Relaxed point defects in ZrSnO4 (P2/c)

Each is one defect in a periodic cell, named by the atoms that it adds and removes. Nearby atoms may have rearranged, and its site needn't be the most stable one. Unless it was free, the lattice is the bulk crystal's, which may come from another functional.

One O vacancy (O63Sn16Zr16, charge +2), loosely relaxed in r2SCAN:
95
Lattice="9.75 -5.7331 -0.1012 -9.75 -5.7331 0.1012 0.2043 -5.7331 -10.489" pbc="T T T"
O 3.966 -12.063 -10.168
O -5.742 -12.096 -10.053
O -5.939 -9.273 -10.051
O 3.742 -9.201 -10.099
O -1.194 -9.137 -10.089
O -0.904 -6.321 -10.112
O -1.122 -14.944 -10.036
O -0.765 -12.106 -9.976
Zr 2.819 -13.525 -9.341
Sn 0.102 -10.336 -9.253
Sn 0.191 -16.227 -9.181
Zr -2.24 -13.342 -9.152
Sn 5.025 -10.483 -9.212
Zr 2.632 -7.562 -9.213
Zr -2.302 -7.501 -9.171
Sn -4.629 -10.562 -9.127
O 6.367 -9.214 -8.355
O 1.476 -14.871 -8.33
O 6.102 -12.051 -8.279
O 1.502 -9.275 -8.313
O -3.365 -9.216 -8.292
O -3.555 -12.074 -8.168
O 1.284 -6.317 -8.235
O 3.829 -10.905 -7.55
O -5.825 -10.859 -7.467
O -0.802 -10.925 -7.503
O -1.164 -8.006 -7.465
O 3.69 -7.998 -7.47
O -0.962 -5.141 -7.499
O -1.153 -13.745 -7.401
O -6.08 -7.986 -7.381
Zr 7.429 -9.668 -6.62
Zr -2.303 -9.609 -6.551
Sn 0.116 -6.698 -6.558
Sn 5.007 -6.705 -6.613
Zr -7.192 -9.662 -6.482
Zr 2.569 -9.603 -6.534
Sn -4.775 -6.715 -6.496
Sn -0.004 -12.492 -6.375
O 6.316 -7.994 -5.763
O 1.435 -13.706 -5.728
O 6.055 -10.869 -5.689
O -3.42 -7.998 -5.673
O 1.432 -7.98 -5.689
O 1.193 -10.917 -5.647
O -3.662 -10.843 -5.605
O 1.206 -5.129 -5.609
O -1.023 -6.311 -4.863
O 3.871 -6.311 -4.935
O -1.091 -12.01 -4.783
O -6.125 -9.197 -4.768
O -1.221 -9.192 -4.821
O 3.634 -9.198 -4.818
O -5.896 -6.346 -4.808
O -1.23 -3.453 -4.796
Sn 4.933 -10.518 -3.995
Zr 7.321 -7.589 -3.993
Zr 2.52 -7.509 -3.955
Sn -4.791 -10.466 -3.908
Sn 0.056 -10.466 -3.917
Zr -2.355 -7.575 -3.903
Sn 0.06 -4.756 -3.913
Zr -7.24 -7.574 -3.841
O 1.379 -9.185 -3.11
O 6.218 -9.205 -3.14
O 6.026 -6.305 -3.063
O 1.375 -3.459 -3.066
O 1.163 -12.038 -3.003
O -3.485 -9.199 -3.024
O -3.703 -6.326 -2.962
O 1.165 -6.306 -2.967
O 3.805 -5.122 -2.322
O -1.038 -10.836 -2.214
O -1.28 -7.972 -2.161
O 3.571 -7.988 -2.222
O -5.925 -5.162 -2.193
O -1.039 -5.113 -2.175
O -1.311 -2.244 -2.184
O -6.166 -7.998 -2.118
Zr 2.425 -9.681 -1.442
Sn 4.888 -6.673 -1.386
Zr -2.417 -9.638 -1.281
Sn -4.829 -6.73 -1.273
Sn 0.042 -6.71 -1.277
Zr -2.461 -3.875 -1.326
Zr 2.462 -3.906 -1.337
Sn 0.015 -0.976 -1.315
O 1.356 -8.026 -0.457
O 6.175 -7.973 -0.512
O 1.141 -10.881 -0.372
O -3.513 -7.986 -0.393
O 5.977 -5.13 -0.411
O 1.303 -2.283 -0.432
O -3.719 -5.172 -0.331
O 1.151 -5.162 -0.284

One Zr vacancy (O64Sn16Zr15, charge -4), loosely relaxed in r2SCAN:
95
Lattice="9.75 -5.7331 -0.1012 -9.75 -5.7331 0.1012 0.2043 -5.7331 -10.489" pbc="T T T"
O 3.837 -11.643 -10.476
O -1.187 -14.971 -10.058
O -0.888 -6.394 -10.104
O -5.733 -12.064 -10.048
O -0.858 -12.115 -10.04
O -5.813 -9.247 -10.041
O -1.142 -9.246 -10.038
O 3.807 -9.08 -10.026
Sn 5.031 -10.521 -9.259
Sn 0.14 -16.239 -9.209
Zr -2.257 -13.334 -9.16
Sn 0.203 -10.52 -9.152
Zr 2.617 -7.485 -9.205
Sn -4.656 -10.506 -9.102
Zr -2.262 -7.602 -9.15
O 6.091 -12.115 -8.37
O 6.374 -9.246 -8.371
O 1.426 -9.079 -8.383
O 1.297 -14.98 -8.268
O -3.33 -9.238 -8.251
O 1.219 -6.327 -8.259
O -3.628 -12.126 -8.203
O 1.397 -11.642 -7.936
O -5.873 -10.931 -7.47
O -1.039 -10.863 -7.479
O 4.015 -10.795 -7.497
O 3.638 -8.02 -7.474
O -1.04 -5.169 -7.502
O -1.194 -13.703 -7.395
O -1.178 -7.971 -7.4
O -5.943 -8.054 -7.255
Zr 2.432 -9.771 -6.727
Zr -7.185 -9.436 -6.699
Zr 7.438 -9.632 -6.621
Sn 0.152 -6.664 -6.555
Sn 4.95 -6.744 -6.628
Sn 0.148 -12.404 -6.547
Zr -2.285 -9.606 -6.489
Sn -4.768 -6.697 -6.516
O 6.094 -10.879 -5.657
O 1.401 -8.031 -5.741
O 6.308 -7.991 -5.75
O 1.23 -5.112 -5.657
O 1.4 -13.713 -5.648
O -3.688 -10.865 -5.639
O -3.4 -7.957 -5.643
O 1.177 -10.843 -5.514
O 3.594 -9.277 -4.941
O 3.899 -6.425 -4.904
O -0.994 -6.328 -4.861
O -1.039 -12.064 -4.849
O -5.887 -6.378 -4.777
O -1.222 -3.5 -4.781
O -6.153 -9.25 -4.742
O -1.231 -9.218 -4.743
Sn -4.814 -10.51 -3.961
Sn 4.872 -10.502 -3.979
Zr 2.49 -7.684 -4.004
Zr 7.389 -7.591 -4.011
Sn 0.093 -10.51 -3.861
Zr -2.361 -7.525 -3.909
Sn 0.157 -4.77 -3.942
Zr -7.211 -7.685 -3.818
O -3.491 -9.217 -3.078
O 1.431 -9.249 -3.076
O 6.251 -9.233 -3.14
O 6.068 -6.329 -3.072
O 1.131 -12.157 -3.017
O 1.168 -6.378 -3.043
O -3.727 -6.328 -2.959
O 1.434 -3.543 -2.98
O 3.853 -5.109 -2.409
O 3.628 -7.979 -2.275
O -1.066 -5.146 -2.267
O -1.032 -10.866 -2.183
O -1.317 -7.96 -2.179
O -5.951 -5.115 -2.165
O -1.277 -2.26 -2.172
O -6.121 -8.032 -2.08
Sn 4.881 -6.673 -1.375
Zr -2.436 -9.607 -1.333
Sn -4.874 -6.664 -1.265
Sn 0.045 -6.695 -1.306
Zr -2.409 -3.901 -1.3
Sn 0.08 -1.012 -1.292
Zr 2.598 -4.04 -1.195
Zr 2.469 -9.437 -1.121
O 1.22 -8.054 -0.565
O 6.224 -7.97 -0.528
O 1.153 -10.931 -0.351
O -3.541 -7.972 -0.422
O 1.013 -5.062 -0.427
O 6.07 -5.131 -0.443
O 1.393 -2.287 -0.449
O -3.68 -5.171 -0.318

One Zr vacancy (O64Sn16Zr15, charge -3, atomic moments summing to 0.8 μB), loosely relaxed in r2SCAN:
95
Lattice="9.75 -5.7331 -0.1012 -9.75 -5.7331 0.1012 0.2043 -5.7331 -10.489" pbc="T T T"
O 3.832 -11.646 -10.476
O -1.182 -14.972 -10.061
O -5.744 -12.049 -10.057
O -0.885 -6.396 -10.106
O -0.848 -12.122 -10.038
O -5.813 -9.232 -10.02
O -1.145 -9.248 -10.038
O 3.807 -9.076 -10.03
Sn 5.028 -10.517 -9.26
Sn 0.135 -16.248 -9.214
Zr -2.256 -13.34 -9.159
Sn 0.204 -10.516 -9.154
Zr -2.262 -7.603 -9.153
Zr 2.616 -7.488 -9.207
Sn -4.649 -10.515 -9.097
O 6.079 -12.124 -8.371
O 6.376 -9.249 -8.371
O 1.425 -9.082 -8.375
O 1.3 -14.968 -8.289
O -3.627 -12.128 -8.203
O -3.333 -9.238 -8.249
O 1.229 -6.317 -8.249
O 1.402 -11.66 -7.939
O -5.877 -10.931 -7.472
O -1.025 -10.863 -7.479
O 4.01 -10.804 -7.496
O 3.639 -8.02 -7.471
O -1.031 -5.167 -7.503
O -1.19 -13.703 -7.397
O -1.18 -7.975 -7.404
O -5.933 -8.083 -7.213
Zr 2.44 -9.758 -6.718
Zr -7.235 -9.496 -6.687
Zr 7.445 -9.627 -6.622
Sn 0.146 -6.677 -6.556
Sn 4.956 -6.746 -6.627
Sn 0.144 -12.408 -6.543
Zr -2.281 -9.609 -6.491
Sn -4.749 -6.676 -6.507
O 1.404 -13.72 -5.659
O 6.102 -10.87 -5.652
O 1.405 -8.025 -5.727
O 6.308 -7.992 -5.748
O 1.229 -5.116 -5.651
O -3.686 -10.865 -5.641
O -3.404 -7.956 -5.646
O 1.18 -10.84 -5.514
O -1.037 -12.058 -4.851
O 3.582 -9.273 -4.919
O 3.897 -6.413 -4.907
O -0.994 -6.32 -4.865
O -6.14 -9.243 -4.776
O -5.882 -6.378 -4.78
O -1.217 -3.491 -4.782
O -1.23 -9.209 -4.744
Sn -4.802 -10.504 -3.961
Sn 4.882 -10.497 -3.982
Zr 2.502 -7.658 -3.997
Zr 7.388 -7.586 -4.011
Sn 0.083 -10.505 -3.864
Zr -2.361 -7.521 -3.909
Sn 0.146 -4.764 -3.936
Zr -7.222 -7.667 -3.821
O -3.49 -9.208 -3.079
O 6.246 -9.223 -3.138
O 6.067 -6.323 -3.071
O 1.134 -12.147 -3.018
O 1.419 -9.242 -3.047
O 1.159 -6.379 -3.038
O -3.728 -6.32 -2.955
O 1.446 -3.543 -2.999
O 3.848 -5.109 -2.418
O 3.624 -7.985 -2.263
O -1.076 -5.139 -2.269
O -1.031 -10.868 -2.183
O -1.315 -7.958 -2.178
O -5.95 -5.115 -2.167
O -1.277 -2.261 -2.175
O -6.125 -8.028 -2.092
Sn 4.881 -6.669 -1.377
Zr -2.437 -9.611 -1.333
Sn -4.868 -6.677 -1.264
Sn 0.026 -6.678 -1.312
Zr -2.416 -3.894 -1.299
Sn 0.077 -1.015 -1.296
Zr 2.597 -4.035 -1.199
Zr 2.513 -9.491 -1.131
O 1.205 -8.089 -0.603
O 6.219 -7.969 -0.527
O 1.391 -2.291 -0.452
O -3.539 -7.976 -0.42
O 1.016 -5.071 -0.427
O 6.065 -5.131 -0.442
O 1.16 -10.935 -0.349
O -3.69 -5.168 -0.318

One Sn vacancy (O64Sn15Zr16, charge -4), loosely relaxed in r2SCAN:
95
Lattice="9.75 -5.7331 -0.1012 -9.75 -5.7331 0.1012 0.2043 -5.7331 -10.489" pbc="T T T"
O -1.025 -6.396 -10.255
O 3.937 -12.052 -10.155
O -1.216 -14.846 -10.101
O -0.906 -12.04 -10.094
O 3.723 -9.196 -10.078
O -5.732 -12.063 -10.037
O -5.961 -9.201 -9.986
O -1.135 -9.203 -10.021
Zr -2.222 -13.392 -9.214
Sn 0.178 -10.48 -9.179
Sn 5.011 -10.494 -9.225
Zr 2.534 -7.451 -9.212
Zr 2.578 -13.391 -9.142
Sn -4.654 -10.494 -9.131
Zr -2.18 -7.454 -9.143
O 6.318 -9.202 -8.37
O 1.569 -14.843 -8.256
O 6.088 -12.064 -8.319
O 1.264 -12.036 -8.26
O -3.368 -9.197 -8.276
O 1.488 -9.2 -8.335
O -3.582 -12.054 -8.202
O 1.387 -6.388 -8.095
O -0.943 -10.852 -7.482
O 3.904 -10.844 -7.505
O 3.705 -7.982 -7.486
O -1.204 -13.697 -7.398
O -5.791 -10.847 -7.439
O -1.148 -8.031 -7.419
O -6.011 -7.975 -7.324
O -1.161 -5.291 -7.285
Zr 7.48 -9.638 -6.682
Sn 0.134 -12.437 -6.579
Zr -7.254 -9.669 -6.567
Zr -2.307 -9.615 -6.564
Zr 2.556 -9.56 -6.605
Sn 0.121 -6.656 -6.58
Sn 5.015 -6.693 -6.632
Sn -4.736 -6.679 -6.49
O 1.42 -13.725 -5.7
O 1.216 -10.851 -5.668
O 6.071 -10.843 -5.671
O -3.412 -7.973 -5.655
O 1.422 -7.987 -5.67
O 6.281 -7.965 -5.711
O -3.661 -10.849 -5.579
O 1.2 -5.127 -5.568
O -1.022 -12.072 -4.903
O 3.87 -6.344 -4.919
O -1.237 -9.243 -4.803
O 3.636 -9.208 -4.848
O -0.956 -6.419 -4.758
O -5.882 -6.344 -4.788
O -1.247 -3.497 -4.774
O -6.115 -9.226 -4.748
Sn 0.097 -10.519 -3.961
Sn 4.951 -10.488 -3.985
Zr 7.394 -7.568 -4.02
Sn -4.8 -10.496 -3.885
Zr -7.238 -7.621 -3.883
Zr -2.361 -7.618 -3.884
Zr 2.507 -7.568 -3.949
Sn 0.056 -4.786 -3.905
O 1.109 -12.152 -3.109
O 1.399 -9.23 -3.09
O 6.265 -9.207 -3.121
O 1.387 -3.509 -3.061
O -3.487 -9.224 -3.02
O -3.716 -6.342 -2.978
O 1.174 -6.34 -2.963
O 6.034 -6.341 -3.049
O -1.048 -10.859 -2.298
O 3.622 -7.966 -2.259
O 3.812 -5.115 -2.291
O -1.268 -7.991 -2.169
O -5.919 -5.109 -2.197
O -1.065 -5.119 -2.2
O -1.27 -2.252 -2.197
O -6.185 -7.973 -2.112
Zr 2.423 -9.64 -1.285
Sn -4.862 -6.678 -1.276
Sn 0.017 -6.705 -1.286
Sn 4.886 -6.692 -1.338
Zr 2.461 -3.882 -1.304
Zr -2.404 -3.828 -1.263
Sn 0.033 -0.922 -1.287
Zr -2.347 -9.667 -1.202
O 1.358 -7.964 -0.471
O 6.198 -7.981 -0.485
O -8.434 -5.292 -0.48
O -3.588 -7.974 -0.443
O -3.752 -5.11 -0.364
O 1.095 -5.118 -0.386
O 5.944 -5.116 -0.429
O 1.301 -2.298 -0.447

One Sn vacancy (O64Sn15Zr16, charge -3, atomic moments summing to 0.8 μB), loosely relaxed in r2SCAN:
95
Lattice="9.75 -5.7331 -0.1012 -9.75 -5.7331 0.1012 0.2043 -5.7331 -10.489" pbc="T T T"
O -1.011 -6.383 -10.264
O 3.941 -12.05 -10.155
O -1.222 -14.855 -10.087
O -0.904 -12.044 -10.095
O 3.721 -9.188 -10.081
O -5.732 -12.062 -10.041
O -5.961 -9.201 -9.988
O -1.128 -9.191 -10.016
Zr -2.229 -13.376 -9.208
Sn 0.179 -10.48 -9.179
Sn 5.009 -10.489 -9.227
Zr 2.544 -7.46 -9.25
Zr 2.585 -13.379 -9.149
Sn -4.652 -10.489 -9.13
Zr -2.188 -7.461 -9.11
O 6.314 -9.198 -8.366
O 1.574 -14.855 -8.267
O 6.091 -12.06 -8.312
O 1.263 -12.042 -8.259
O -3.364 -9.188 -8.273
O 1.483 -9.186 -8.339
O -3.583 -12.048 -8.198
O 1.377 -6.375 -8.083
O -0.946 -10.855 -7.484
O 3.902 -10.838 -7.51
O 3.683 -7.962 -7.504
O -1.204 -13.71 -7.396
O -5.796 -10.845 -7.442
O -1.145 -8.039 -7.41
O -6.016 -7.972 -7.329
O -1.171 -5.322 -7.343
Zr 7.473 -9.641 -6.684
Sn 0.129 -12.439 -6.578
Zr -7.248 -9.668 -6.559
Zr -2.314 -9.631 -6.551
Zr 2.551 -9.566 -6.608
Sn 5.009 -6.694 -6.632
Sn -4.74 -6.679 -6.487
Sn 0.101 -6.666 -6.547
O 1.422 -13.724 -5.706
O 1.212 -10.847 -5.671
O 6.07 -10.839 -5.676
O -3.414 -7.975 -5.656
O 1.424 -7.977 -5.672
O 6.28 -7.974 -5.723
O -3.663 -10.859 -5.574
O 1.179 -5.118 -5.583
O -1.02 -12.07 -4.898
O 3.635 -9.205 -4.855
O 3.865 -6.344 -4.923
O -1.236 -9.239 -4.803
O -0.974 -6.406 -4.758
O -5.88 -6.338 -4.789
O -1.251 -3.499 -4.784
O -6.113 -9.229 -4.749
Sn 0.099 -10.512 -3.962
Sn 4.951 -10.48 -3.984
Zr 7.386 -7.569 -4.027
Sn -4.8 -10.501 -3.883
Zr -7.231 -7.621 -3.887
Zr -2.369 -7.621 -3.879
Zr 2.516 -7.571 -3.939
Sn 0.052 -4.779 -3.903
O 1.126 -12.138 -3.11
O 1.402 -9.23 -3.082
O 6.267 -9.205 -3.114
O 1.387 -3.505 -3.063
O -3.488 -9.226 -3.017
O -3.717 -6.337 -2.978
O 1.172 -6.336 -2.97
O 6.037 -6.342 -3.045
O -1.032 -10.853 -2.286
O 3.816 -5.127 -2.292
O -1.271 -7.991 -2.161
O 3.624 -7.976 -2.247
O -5.919 -5.107 -2.192
O -1.062 -5.116 -2.197
O -1.27 -2.245 -2.196
O -6.183 -7.976 -2.112
Zr 2.426 -9.646 -1.283
Sn -4.86 -6.679 -1.28
Sn 0.023 -6.706 -1.289
Sn 4.893 -6.697 -1.335
Zr 2.467 -3.897 -1.318
Zr -2.4 -3.833 -1.26
Sn 0.051 -0.931 -1.319
Zr -2.351 -9.666 -1.209
O 1.358 -7.974 -0.473
O 6.219 -7.965 -0.469
O 1.298 -2.306 -0.458
O -3.584 -7.972 -0.438
O -8.428 -5.322 -0.428
O -3.749 -5.108 -0.358
O 1.1 -5.121 -0.384
O 5.951 -5.115 -0.424

One interstitial O atom (O65Sn16Zr16, charge -2), loosely relaxed in r2SCAN:
97
Lattice="9.75 -5.7331 -0.1012 -9.75 -5.7331 0.1012 0.2043 -5.7331 -10.489" pbc="T T T"
O -0.889 -6.382 -10.164
O -1.155 -15.039 -10.093
O -5.729 -12.137 -10.086
O -0.885 -12.143 -10.116
O 3.936 -12.108 -10.105
O 3.714 -9.252 -10.069
O -5.97 -9.25 -10.017
O -1.1 -9.24 -10.025
Sn 0.187 -16.267 -9.201
Zr -2.264 -13.404 -9.182
Sn 0.19 -10.579 -9.187
Sn -4.629 -10.537 -9.18
Zr 2.627 -7.565 -9.224
Zr 2.625 -13.426 -9.146
Sn 5.001 -10.525 -9.144
Zr -2.225 -7.542 -9.103
O 6.371 -9.268 -8.354
O 1.533 -15.053 -8.296
O 6.089 -12.14 -8.269
O -3.327 -9.244 -8.287
O 1.484 -9.249 -8.336
O -3.581 -12.123 -8.217
O 1.267 -12.136 -8.242
O 1.263 -6.384 -8.234
O -5.79 -10.891 -7.574
O -1.056 -5.278 -7.608
O -1.091 -13.827 -7.478
O -0.943 -10.922 -7.483
O 3.882 -10.894 -7.471
O 3.696 -8.016 -7.479
O -1.143 -8.046 -7.401
O -6.048 -8.069 -7.317
Zr 7.492 -9.669 -6.613
Zr 2.518 -9.605 -6.577
Sn 4.96 -6.703 -6.56
Sn 0.113 -12.504 -6.523
Zr -2.283 -9.666 -6.545
Sn -4.769 -6.751 -6.47
Sn 0.122 -6.713 -6.532
Zr -7.119 -9.815 -6.386
O 6.446 -7.992 -5.946
O 1.47 -13.755 -5.682
O 1.203 -10.892 -5.652
O 6.07 -10.872 -5.686
O -3.41 -8.012 -5.662
O 1.463 -7.968 -5.669
O 0.916 -4.957 -5.744
O -3.69 -10.845 -5.611
O 3.273 -5.879 -5.395
O 3.641 -9.224 -4.858
O -1.058 -6.339 -4.865
O -1.048 -12.074 -4.836
O -1.219 -9.231 -4.804
O -5.883 -6.338 -4.787
O -6.029 -9.163 -4.7
O -1.321 -3.458 -4.731
O 4.969 -6.978 -4.265
Sn 4.952 -10.508 -3.985
Zr 2.768 -7.452 -4.01
Zr 7.136 -7.502 -4.03
Sn -4.787 -10.582 -3.883
Sn 0.127 -10.485 -3.947
Zr -7.217 -7.614 -3.871
Zr -2.36 -7.615 -3.897
Sn 0.025 -4.753 -3.922
O -3.535 -9.186 -3.053
O 1.466 -9.185 -3.12
O 6.23 -9.197 -3.103
O 1.184 -6.348 -3.066
O 1.387 -3.506 -3.067
O 1.201 -12.081 -3.028
O -3.708 -6.344 -2.986
O 6.416 -5.989 -2.612
O 3.8 -5.212 -2.32
O -0.881 -10.775 -2.201
O -1.295 -8.034 -2.186
O 3.608 -7.974 -2.15
O -5.915 -5.15 -2.189
O -1.06 -5.16 -2.22
O -1.315 -2.237 -2.211
O -6.154 -8.029 -2.104
Zr -2.478 -9.807 -1.36
Zr 2.458 -9.626 -1.375
Sn 0.047 -6.763 -1.351
Sn 0.045 -0.994 -1.359
Sn -4.814 -6.739 -1.29
Sn 4.933 -6.699 -1.283
Zr 2.464 -3.926 -1.334
Zr -2.36 -3.846 -1.281
O 1.343 -2.288 -0.47
O 1.18 -10.934 -0.362
O -3.529 -8.055 -0.443
O 1.326 -8.038 -0.432
O 6.234 -8.009 -0.441
O -3.721 -5.154 -0.387
O 1.105 -5.163 -0.415
O 5.941 -5.134 -0.283

One interstitial O atom (O65Sn16Zr16, charge -1, atomic moments summing to 0.9 μB), loosely relaxed in r2SCAN:
97
Lattice="9.75 -5.7331 -0.1012 -9.75 -5.7331 0.1012 0.2043 -5.7331 -10.489" pbc="T T T"
O -1.14 -15.026 -10.072
O -5.728 -12.121 -10.095
O -0.887 -12.128 -10.113
O 3.951 -12.104 -10.102
O 3.721 -9.244 -10.08
O -0.892 -6.375 -10.146
O -5.976 -9.239 -10.008
O -1.118 -9.24 -10.047
Sn 0.194 -16.27 -9.185
Zr -2.246 -13.39 -9.187
Zr 2.622 -13.393 -9.159
Sn 0.177 -10.559 -9.187
Sn -4.625 -10.521 -9.202
Sn 5.013 -10.516 -9.159
Zr 2.627 -7.566 -9.24
Zr -2.242 -7.566 -9.127
O 6.366 -9.247 -8.351
O 1.526 -15.031 -8.292
O 6.115 -12.123 -8.268
O -3.342 -9.243 -8.279
O 1.477 -9.239 -8.348
O -3.567 -12.103 -8.237
O 1.265 -12.119 -8.246
O 1.273 -6.38 -8.228
O -5.78 -10.872 -7.582
O -1.13 -13.791 -7.45
O -0.94 -10.901 -7.469
O 3.894 -10.905 -7.484
O 3.706 -8.044 -7.524
O -1.003 -5.216 -7.545
O -1.171 -8.034 -7.404
O -6.048 -8.061 -7.322
Sn 4.98 -6.712 -6.663
Zr 7.472 -9.66 -6.621
Zr 2.52 -9.619 -6.601
Sn 0.131 -12.499 -6.536
Zr -2.299 -9.664 -6.533
Sn -4.753 -6.75 -6.478
Sn 0.124 -6.73 -6.54
Zr -7.116 -9.787 -6.439
O 6.364 -7.986 -5.871
O 6.079 -10.876 -5.684
O 1.406 -8.037 -5.676
O 1.045 -5.044 -5.692
O -3.696 -10.896 -5.571
O 1.225 -10.917 -5.639
O -8.281 -8.043 -5.595
O -3.421 -8.027 -5.637
O 3.287 -6.12 -5.489
O 3.639 -9.233 -4.872
O -1.037 -6.333 -4.87
O -1.025 -12.085 -4.84
O -1.229 -9.242 -4.794
O -5.865 -6.373 -4.783
O -1.296 -3.455 -4.756
O -6.069 -9.254 -4.705
O 4.726 -6.836 -4.177
Sn 4.951 -10.51 -3.995
Zr 2.66 -7.541 -3.977
Zr 7.218 -7.494 -4.034
Sn 0.129 -10.492 -3.949
Zr -7.233 -7.614 -3.875
Zr -2.334 -7.588 -3.892
Sn 0.042 -4.752 -3.932
Sn -4.743 -10.504 -3.822
O 1.457 -9.201 -3.104
O 6.212 -9.151 -3.133
O 1.382 -3.5 -3.069
O 1.202 -12.085 -3.023
O -3.5 -9.155 -3.013
O -3.689 -6.323 -2.979
O 1.185 -6.344 -3.048
O 6.394 -6.048 -2.68
O 3.849 -5.144 -2.255
O -0.898 -10.789 -2.207
O -1.279 -8.026 -2.177
O -1.059 -5.156 -2.237
O -5.91 -5.144 -2.193
O -1.299 -2.24 -2.225
O -6.151 -8.022 -2.127
O 3.581 -7.98 -2.129
Sn 0.044 -0.99 -1.351
Zr -2.446 -9.781 -1.324
Zr 2.468 -9.644 -1.347
Sn 0.051 -6.75 -1.337
Sn -4.812 -6.744 -1.298
Sn 4.92 -6.698 -1.292
Zr -2.374 -3.854 -1.311
Zr 2.458 -3.918 -1.332
O 6.22 -8.015 -0.464
O 1.337 -2.285 -0.474
O 1.173 -10.936 -0.35
O -3.52 -8.047 -0.436
O 1.323 -8.04 -0.424
O -3.721 -5.15 -0.398
O 1.105 -5.162 -0.405
O 5.967 -5.144 -0.298

One interstitial Zr atom (O64Sn16Zr17, charge +4), loosely relaxed in r2SCAN:
97
Lattice="9.75 -5.7331 -0.1012 -9.75 -5.7331 0.1012 0.2043 -5.7331 -10.489" pbc="T T T"
O 3.774 -14.895 -10.192
O -0.937 -12.034 -10.08
O 3.933 -11.989 -10.14
O 3.779 -9.165 -10.077
O -0.891 -6.288 -10.132
O -1.105 -14.918 -10.024
O -5.789 -12.046 -10.027
O -1.147 -9.191 -10.033
Sn 0.186 -16.211 -9.187
Zr 2.622 -13.307 -9.222
Sn 0.186 -10.455 -9.189
Sn -4.702 -10.441 -9.171
Sn 5.075 -10.44 -9.195
Zr -2.265 -7.544 -9.202
Zr 2.632 -7.544 -9.162
Zr -2.25 -13.312 -9.144
O 1.474 -14.915 -8.348
O 1.305 -12.031 -8.291
O 6.157 -12.045 -8.334
O -3.405 -9.168 -8.287
O 1.515 -9.191 -8.335
O 6.348 -9.164 -8.269
O -3.564 -11.994 -8.229
O 1.264 -6.281 -8.233
O -5.861 -10.863 -7.486
O 3.94 -10.908 -7.536
O -0.905 -10.833 -7.506
O -1.218 -7.969 -7.456
O -1.219 -13.703 -7.371
O -6.065 -8.062 -7.403
O 3.723 -7.992 -7.41
O -0.928 -5.061 -7.436
Zr 2.567 -9.693 -6.665
Sn 5.032 -6.612 -6.722
Sn 0.189 -12.439 -6.645
Zr -2.298 -9.639 -6.58
Zr 7.455 -9.615 -6.593
Sn -4.715 -6.797 -6.594
Sn 0.068 -6.693 -6.595
Zr -7.247 -9.669 -6.513
O 1.341 -8.066 -5.778
O 1.377 -13.805 -5.722
O 6.079 -10.905 -5.677
O 1.304 -10.914 -5.638
O -3.716 -10.838 -5.588
O -3.415 -8.017 -5.632
O 6.296 -7.884 -5.573
O 1.314 -5.331 -5.466
O -0.959 -11.935 -5.024
O -5.901 -6.541 -4.906
O 3.895 -6.496 -4.868
O -1.008 -6.311 -4.851
O 3.652 -9.356 -4.817
O -6.18 -9.304 -4.77
O -1.188 -9.201 -4.839
O -1.211 -3.372 -4.739
Zr 2.09 -7.385 -4.084
Sn 0.141 -10.465 -3.992
Zr 4.965 -8.117 -3.993
Sn -4.796 -10.433 -3.892
Zr -7.303 -7.667 -3.862
Zr -2.29 -7.658 -3.916
Zr 7.838 -7.363 -3.901
Sn -4.8 -5.227 -3.884
Sn 0.021 -4.736 -3.888
O 6.233 -9.387 -3.151
O 1.375 -9.117 -3.131
O 6.023 -6.501 -3.111
O 1.14 -12.073 -3.047
O -3.411 -9.306 -3.012
O 1.356 -3.484 -3.037
O -3.701 -6.551 -2.873
O 1.106 -6.231 -2.876
O -1.158 -11.071 -2.42
O 3.629 -7.892 -2.402
O 3.881 -5.11 -2.293
O -1.218 -8.074 -2.16
O -5.937 -5.188 -2.198
O -1.145 -5.186 -2.244
O -6.172 -8.022 -2.146
O -1.185 -2.334 -2.102
Zr 2.465 -9.611 -1.379
Zr -2.344 -9.669 -1.27
Sn 4.883 -6.616 -1.257
Zr 2.469 -3.907 -1.295
Sn 0.095 -0.966 -1.283
Sn -4.875 -6.805 -1.177
Sn -0.026 -6.712 -1.238
Zr -2.403 -3.962 -1.213
O 6.192 -7.995 -0.568
O 1.091 -10.797 -0.453
O 1.385 -7.969 -0.507
O -3.524 -8.068 -0.371
O 1.069 -5.103 -0.385
O 6.029 -5.135 -0.392
O 1.386 -2.237 -0.423
O -3.781 -5.176 -0.348
